Relaxed surfaces of CdSnCu2S4 (I-42m)

Miller indices refer to the conventional cell with roughly a = 5.6 Å, c = 10.8 Å. A slab's termination, or an adsorbate's site, needn't be the most stable one. Unless it was free, the lattice is the bulk crystal's, which may come from another functional.

A (001) slab (3 Cd, 6 Cu, 12 S and 3 Sn atoms), relaxed in r2SCAN+rVV10:
24
Lattice="5.5594 0 0 0 5.5594 0 0 0 30.6174" pbc="T T F"
Cu 0 2.78 8.247
S 3.999 1.345 8.336
S 1.56 4.214 8.336
Cd 0 0 9.861
Sn 2.78 2.78 9.887
S 1.436 1.434 11.409
S 4.124 4.125 11.409
Cu 2.78 0 12.603
Cu 0 2.78 12.595
S 4.216 1.345 13.792
S 1.344 4.214 13.792
Sn 0 0 15.309
Cd 2.78 2.78 15.309
S 1.344 1.345 16.825
S 4.216 4.214 16.825
Cu 2.78 0 18.014
Cu 0 2.78 18.023
S 4.124 1.434 19.208
S 1.436 4.125 19.208
Sn 2.78 2.78 20.731
Cd 0 0 20.757
S 1.56 1.345 22.282
S 3.999 4.214 22.282
Cu 0 2.78 22.37

A (001) slab (3 Cd, 6 Cu, 12 S and 3 Sn atoms), relaxed in r2SCAN+rVV10 with the first 12 atoms held:
24
Lattice="5.5594 0 0 0 5.5594 0 0 0 29.4274" pbc="T T F"
S 1.345 1.345 11.412
S 4.215 4.215 11.412
Cu 2.78 0 12.602
Cu 0 2.78 12.602
S 4.125 1.435 13.792
S 1.435 4.125 13.792
Cd 0 0 15.309
Sn 2.78 2.78 15.309
S 1.435 1.435 16.825
S 4.125 4.125 16.825
Cu 2.78 0 18.015
Cu 0 2.78 18.015
Cu 2.78 0 7.493
Cu 0 2.78 7.493
S 4.022 1.537 8.1
S 1.537 4.022 8.1
Sn 0 0 9.749
Cd 2.78 2.78 9.997
S 4.221 1.338 19.155
S 1.338 4.221 19.155
Sn 0 0 20.769
Cd 2.78 2.78 20.771
S 1.336 1.336 22.167
S 4.224 4.224 22.167
